Relaxed structures: P4/mbm Nb3Si2(111) on I4/m Hf5Te4(110)

1 cell of Nb3Si2(111) on 2 of Hf5Te4(110), with [10-1] along [001]; the film is strained by +3.0% and −1.4% in the plane and −0.3% along its normal. The learned potential PET-MAD placed the film on the substrate, for up to three pairs of terminations. DFT then relaxed up to 6 Å on each side of the interface, with the rest of the substrate held and the rest of the film rigid, and the same atoms of each slab alone.

The interface (20 Hf, 30 Nb, 20 Si and 16 Te atoms), relaxed in r2SCAN+rVV10:
86
Lattice="-7.5469 0 0 1.8867 -7.5406 0 0 0 40.96" pbc="T T F"
Te -3.775 -1.701 6.722
Te -0.001 -1.701 6.722
Hf -3.777 -7.111 7.141
Hf -0.004 -7.111 7.141
Te -5.661 -4.979 7.441
Te -1.887 -4.979 7.441
Hf -5.66 -2.447 8.825
Hf -1.887 -2.447 8.825
Hf -3.777 -0.007 9.333
Hf -0.004 -0.007 9.333
Hf -3.773 -5.115 9.692
Hf 0 -5.115 9.692
Te -3.773 -2.537 11.045
Te 0 -2.537 11.045
Hf -5.66 -0.436 11.711
Hf -1.887 -0.436 11.711
Te -5.66 -5.779 11.82
Te -1.887 -5.779 11.82
Te -5.66 -1.761 14.287
Te -1.887 -1.761 14.287
Hf -5.66 -7.104 14.396
Hf -1.887 -7.104 14.396
Te -0.034 -4.996 15.01
Te -3.754 -4.984 15.054
Hf -3.726 -2.411 16.437
Hf -0.055 -2.419 16.397
Hf -5.702 -0.006 16.768
Hf 0.028 -7.503 16.889
Hf -5.726 -5.018 17.155
Hf -1.835 -5.086 17.259
Te -5.703 -2.435 18.53
Te -1.85 -2.586 18.671
Te -3.865 -5.958 19.104
Hf -3.592 -0.382 19.31
Te 0.158 -5.611 19.55
Hf -0.105 -0.503 19.641
Nb -2.212 -4.704 20.875
Si -4.309 -3.048 21.041
Nb -2.082 -1.871 21.612
Nb -4.977 -5.572 21.669
Nb 0.766 -3.189 21.803
Nb -4.833 -0.602 21.857
Si 0.094 -0.581 22.279
Nb -0.089 -6.514 22.608
Si -2.705 -5.89 23.089
Si -1.257 -3.978 23.115
Nb -3.848 -3.465 23.576
Si -5.951 -1.803 23.817
Nb 0.977 -4.297 24.433
Nb -4.662 -6.772 24.493
Nb -0.975 -1.795 24.486
Nb -3.749 -0.506 24.46
Si 0.301 -6.755 25.147
Nb -1.755 -5.106 25.477
Si -4.362 -4.584 25.892
Si -2.934 -2.651 25.897
Nb -5.542 -2.119 26.317
Si -0.045 -0.472 26.592
Nb -3.537 -6.723 27.29
Nb 1.219 -5.439 27.297
Nb -0.706 -2.953 27.291
Nb -2.633 -0.466 27.285
Si -1.369 -5.433 27.99
Nb -3.419 -3.787 28.265
Si -6.013 -3.241 28.691
Si -4.606 -1.339 28.7
Nb -7.204 -0.787 29.112
Si 0.157 -6.666 29.373
Nb -2.41 -6.66 30.096
Nb -5.219 -5.377 30.11
Nb -0.455 -4.116 30.105
Nb -2.387 -1.612 30.106
Si -3.018 -4.112 30.812
Nb -5.097 -2.442 31.048
Si -4.391 -7.514 31.477
Si -0.149 -1.911 31.465
Nb 0.496 -6.946 31.868
Si -1.54 -5.301 32.492
Nb -4.185 -5.292 32.824
Nb -2.166 -2.685 32.822
Nb 0.719 -4.048 32.904
Nb -4.043 -0.32 32.893
Si -4.703 -2.757 33.701
Nb -6.821 -1.063 33.694
Si 1.485 -6.249 34.291
Si -1.804 -0.577 34.282

The strained slab of P4/mbm Nb3Si2(111) alone (30 Nb and 20 Si atoms), relaxed in r2SCAN+rVV10:
50
Lattice="-7.5469 0 0 1.8867 -7.5406 0 0 0 26.88" pbc="T T F"
Si -4.393 -2.963 6.725
Nb -2.346 -4.571 6.787
Nb -4.963 -5.43 7.634
Nb 0.716 -3.083 7.691
Nb -2.189 -1.798 7.659
Nb -4.833 -0.543 7.707
Si 0.058 -0.463 7.87
Nb -0.117 -6.344 8.541
Si -2.73 -5.828 8.946
Si -1.305 -3.907 8.98
Nb -3.923 -3.37 9.408
Si -6.016 -1.677 9.661
Nb 0.934 -4.2 10.323
Nb -3.794 -0.426 10.318
Nb -4.695 -6.664 10.37
Nb -1.027 -1.711 10.35
Si 0.274 -6.687 11.042
Nb -1.799 -5.011 11.337
Si -4.396 -4.493 11.767
Si -2.979 -2.563 11.767
Nb -5.581 -2.033 12.19
Si -0.085 -0.386 12.466
Nb -3.577 -6.637 13.164
Nb 1.18 -5.352 13.17
Nb -0.746 -2.867 13.164
Nb -2.673 -0.379 13.159
Si -1.409 -5.347 13.863
Nb -3.458 -3.7 14.139
Si -6.053 -3.155 14.564
Si -4.645 -1.252 14.573
Nb -7.244 -0.701 14.986
Si 0.117 -6.58 15.246
Nb -2.45 -6.574 15.969
Nb -5.259 -5.291 15.984
Nb -0.495 -4.03 15.978
Nb -2.427 -1.526 15.98
Si -3.058 -4.026 16.686
Nb -5.137 -2.356 16.922
Si -0.189 -1.825 17.338
Si -4.431 -7.428 17.351
Nb 0.457 -6.86 17.741
Si -1.58 -5.215 18.365
Nb -4.225 -5.206 18.697
Nb -2.206 -2.599 18.695
Nb 0.679 -3.962 18.777
Nb -4.083 -0.234 18.766
Si -4.743 -2.67 19.574
Nb -6.861 -0.976 19.568
Si 1.445 -6.163 20.165
Si -1.844 -0.49 20.155

The interface (20 Hf, 30 Nb, 20 Si and 16 Te atoms), relaxed in r2SCAN+rVV10:
86
Lattice="-7.5469 0 0 1.8867 -7.5406 0 0 0 40.96" pbc="T T F"
Te -3.775 -1.701 6.678
Te -0.001 -1.701 6.678
Hf -3.777 -7.111 7.097
Hf -0.004 -7.111 7.097
Te -5.661 -4.979 7.397
Te -1.887 -4.979 7.397
Hf -5.66 -2.447 8.781
Hf -1.887 -2.447 8.781
Hf -3.777 -0.007 9.289
Hf -0.004 -0.007 9.289
Hf -3.773 -5.115 9.648
Hf 0 -5.115 9.648
Te -3.773 -2.537 11.001
Te 0 -2.537 11.001
Hf -5.66 -0.436 11.667
Hf -1.887 -0.436 11.667
Te -5.66 -5.779 11.776
Te -1.887 -5.779 11.776
Te -5.66 -1.761 14.243
Te -1.887 -1.761 14.243
Hf -5.66 -7.104 14.352
Hf -1.887 -7.104 14.352
Te -0.027 -5.024 14.997
Te -3.757 -4.999 15.061
Hf -0.144 -2.465 16.305
Hf -3.567 -2.413 16.369
Hf -3.845 -7.531 16.762
Hf 0.041 -7.538 16.884
Hf -5.726 -5.155 17.197
Hf -1.838 -5.12 17.261
Te -5.669 -2.518 18.174
Te -1.856 -2.532 18.866
Te -3.839 -5.878 19.255
Hf -3.862 -0.502 19.29
Te -0.002 -5.77 19.546
Hf -0.301 -0.534 20.466
Si -5.726 -2.225 20.84
Nb -0.443 -3.492 21.47
Nb -5.305 -4.736 21.599
Nb -3.246 -2.251 21.612
Nb -3.284 -7.299 21.709
Si -2.641 -4.78 22.089
Nb -0.647 -6.488 22.455
Si -5.579 -6.956 22.895
Si -1.262 -1.37 22.878
Nb -6.239 -1.883 23.39
Si -4.169 -3.562 23.633
Nb -3.61 -6.125 24.346
Nb 1.173 -4.824 24.275
Nb -1.573 -3.544 24.299
Nb -3.516 -1.068 24.297
Si -0.989 -6.121 24.987
Nb -0.831 -0.252 25.284
Si 0.362 -2.694 25.726
Si -5.76 -0.759 25.718
Nb -4.581 -3.208 26.145
Si -2.53 -4.864 26.417
Nb -1.908 -7.438 27.121
Nb -4.698 -6.154 27.114
Nb 0.058 -4.87 27.109
Nb -1.869 -2.383 27.115
Si 0.681 -7.444 27.814
Nb -6.703 -1.549 28.09
Si -5.516 -3.997 28.524
Si -4.109 -2.095 28.515
Nb -2.923 -4.542 28.949
Si -0.852 -6.205 29.205
Nb -5.804 -6.213 29.902
Nb -2.113 -1.25 29.914
Nb -3.007 -7.503 29.96
Nb -0.182 -3.734 29.956
Si -7.057 -1.266 30.621
Nb -5.014 -2.897 30.882
Si -3.847 -5.359 31.319
Si -2.424 -3.424 31.316
Nb -1.235 -5.893 31.712
Si -1.032 -0.035 31.983
Nb -0.399 -2.624 32.679
Nb -5.976 -0.049 32.67
Nb -6.094 -5.063 32.755
Nb -3.224 -1.254 32.792
Nb -3.311 -4.263 33.546
Si -5.401 -2.579 33.538
Si -2.16 -6.668 34.188
Si -0.746 -4.771 34.188
Nb 0.406 -7.141 34.325

The strained slab of P4/mbm Nb3Si2(111) alone (30 Nb and 20 Si atoms), relaxed in r2SCAN+rVV10:
50
Lattice="-7.5469 0 0 1.8867 -7.5406 0 0 0 26.88" pbc="T T F"
Si -5.712 -2.248 6.617
Nb -3.195 -7.366 7.531
Nb -0.319 -3.453 7.547
Nb -5.248 -4.611 7.633
Nb -3.334 -2.174 7.635
Si -2.586 -4.769 7.807
Nb -0.586 -6.375 8.483
Si -5.484 -6.951 8.683
Si -1.216 -1.29 8.703
Nb -6.148 -1.864 9.267
Si -4.065 -3.563 9.601
Nb -3.495 -6.111 10.235
Nb -6.285 -4.815 10.211
Nb -1.504 -3.526 10.214
Nb -3.443 -1.036 10.217
Si -0.911 -6.096 10.951
Nb -0.732 -0.22 11.204
Si 0.427 -2.654 11.637
Si -5.698 -0.727 11.636
Nb -4.516 -3.178 12.083
Si -2.456 -4.841 12.338
Nb -1.834 -7.416 13.042
Nb -4.624 -6.131 13.036
Nb 0.132 -4.848 13.031
Nb -1.795 -2.361 13.036
Si 0.755 -7.421 13.735
Nb -6.629 -1.527 14.011
Si -5.442 -3.975 14.445
Si -4.035 -2.072 14.436
Nb -2.849 -4.519 14.87
Si -0.778 -6.182 15.127
Nb -5.73 -6.19 15.823
Nb -2.039 -1.227 15.836
Nb -2.933 -7.48 15.881
Nb -0.108 -3.711 15.878
Si -6.983 -1.244 16.543
Nb -4.94 -2.875 16.803
Si -3.773 -5.336 17.241
Si -2.35 -3.402 17.237
Nb -1.161 -5.871 17.633
Si -0.958 -0.012 17.904
Nb -0.325 -2.602 18.601
Nb -5.902 -0.027 18.591
Nb -6.02 -5.041 18.676
Nb -3.15 -1.231 18.714
Nb -3.237 -4.241 19.468
Si -5.327 -2.557 19.459
Si -2.086 -6.646 20.109
Si -0.672 -4.749 20.109
Nb 0.48 -7.119 20.247

The interface (20 Hf, 30 Nb, 20 Si and 16 Te atoms), relaxed in r2SCAN+rVV10:
86
Lattice="-7.5469 0 0 1.8867 -7.5406 0 0 0 40.96" pbc="T T F"
Te -3.775 -1.701 6.515
Te -0.001 -1.701 6.515
Hf -3.777 -7.111 6.933
Hf -0.004 -7.111 6.933
Te -5.661 -4.979 7.234
Te -1.887 -4.979 7.234
Hf -5.66 -2.447 8.617
Hf -1.887 -2.447 8.617
Hf -3.777 -0.007 9.126
Hf -0.004 -0.007 9.126
Hf -3.773 -5.115 9.485
Hf 0 -5.115 9.485
Te -3.773 -2.537 10.837
Te 0 -2.537 10.837
Hf -5.66 -0.436 11.504
Hf -1.887 -0.436 11.504
Te -5.66 -5.779 11.613
Te -1.887 -5.779 11.613
Te -5.66 -1.761 14.08
Te -1.887 -1.761 14.08
Hf -5.66 -7.104 14.189
Hf -1.887 -7.104 14.189
Te -0.018 -4.995 14.829
Te -3.757 -5.021 14.862
Hf -3.765 -2.436 16.112
Hf -0.027 -2.425 16.216
Hf -0.066 -7.535 16.621
Hf -5.59 -0.011 16.629
Hf -5.682 -5.153 16.994
Hf -1.855 -5.088 17.07
Te -5.596 -2.592 18.316
Te -2.003 -2.473 18.376
Hf 0.031 -0.508 18.975
Te -3.795 -5.707 19.09
Te 0.046 -5.836 19.221
Hf -3.927 -0.475 19.526
Si -0.223 -2.377 21.061
Si -6.181 -0.623 21.191
Nb -1.415 -0.018 21.636
Si -1.665 -5.848 21.806
Nb 0.494 -4.538 22.433
Nb -4.17 -5.88 22.548
Nb -2.14 -3.299 22.59
Nb -4.069 -0.791 22.564
Si -4.776 -3.307 22.892
Nb -6.79 -1.666 23.494
Si 1.382 -6.68 23.881
Si -1.868 -1.11 23.946
Nb -1.199 -6.196 24.367
Si -3.294 -4.514 24.581
Nb -3.91 -7.003 25.274
Nb -5.862 -4.502 25.275
Nb -1.083 -3.267 25.289
Nb -3.853 -1.963 25.323
Si -6.436 -1.959 26.002
Nb -0.933 -0.287 26.27
Si -1.663 -7.309 26.696
Si -0.256 -5.407 26.705
Nb -2.85 -4.862 27.13
Si -4.9 -3.216 27.406
Nb -5.561 -5.696 28.104
Nb 0.059 -3.209 28.099
Nb -2.732 -1.926 28.104
Nb -5.522 -0.641 28.11
Si -0.563 -0.636 28.803
Nb -0.726 -6.53 29.079
Si -3.334 -5.978 29.497
Si -1.925 -4.061 29.503
Nb -4.512 -3.52 29.915
Si -6.589 -1.864 30.205
Nb -5.307 -6.85 30.917
Nb 0.297 -4.344 30.928
Nb -1.609 -1.875 30.92
Nb -4.421 -0.579 30.94
Si -0.317 -6.864 31.61
Nb -2.408 -5.171 31.858
Si -5.021 -4.624 32.243
Si -3.606 -2.711 32.303
Nb -6.22 -2.183 32.694
Si -0.717 -0.539 33.359
Nb -4.126 -6.699 33.591
Nb 0.511 -5.445 33.562
Nb -1.39 -3.128 33.622
Nb -3.388 -0.461 33.563
Nb -4.024 -3.97 34.441
Si -1.934 -5.57 34.554

The strained slab of P4/mbm Nb3Si2(111) alone (30 Nb and 20 Si atoms), relaxed in r2SCAN+rVV10:
50
Lattice="-7.5469 0 0 1.8867 -7.5406 0 0 0 26.88" pbc="T T F"
Si -0.197 -2.356 6.689
Si -6.351 -0.474 6.687
Nb 0.552 -7.535 7.317
Si -1.588 -5.822 7.294
Nb 0.533 -4.53 8.131
Nb -4.133 -0.717 8.14
Nb -4.136 -5.886 8.163
Nb -2.11 -3.276 8.177
Si -4.758 -3.266 8.408
Nb -6.776 -1.622 9.109
Si 1.417 -6.664 9.539
Si -1.893 -1.074 9.533
Nb -1.183 -6.159 9.953
Si -3.278 -4.465 10.178
Nb -3.884 -6.969 10.89
Nb -5.832 -4.48 10.899
Nb -1.066 -3.22 10.888
Nb -3.854 -1.93 10.919
Si -6.427 -1.927 11.613
Nb -0.934 -0.267 11.886
Si -1.654 -7.268 12.306
Si -0.247 -5.365 12.315
Nb -2.84 -4.821 12.74
Si -4.891 -3.174 13.016
Nb -5.552 -5.655 13.714
Nb 0.068 -3.167 13.709
Nb -2.723 -1.884 13.714
Nb -5.513 -0.6 13.72
Si -0.554 -0.594 14.413
Nb -0.717 -6.488 14.689
Si -3.325 -5.936 15.107
Si -1.916 -4.02 15.113
Nb -4.503 -3.479 15.525
Si -6.58 -1.823 15.815
Nb -5.298 -6.809 16.527
Nb 0.306 -4.302 16.537
Nb -1.6 -1.834 16.53
Nb -4.412 -0.537 16.55
Si -0.308 -6.822 17.22
Nb -2.399 -5.129 17.468
Si -5.012 -4.582 17.853
Si -3.597 -2.669 17.913
Nb -6.21 -2.141 18.303
Si -0.708 -0.498 18.969
Nb -4.117 -6.658 19.201
Nb 0.52 -5.403 19.172
Nb -1.381 -3.086 19.232
Nb -3.378 -0.419 19.173
Nb -4.015 -3.928 20.051
Si -1.925 -5.528 20.164
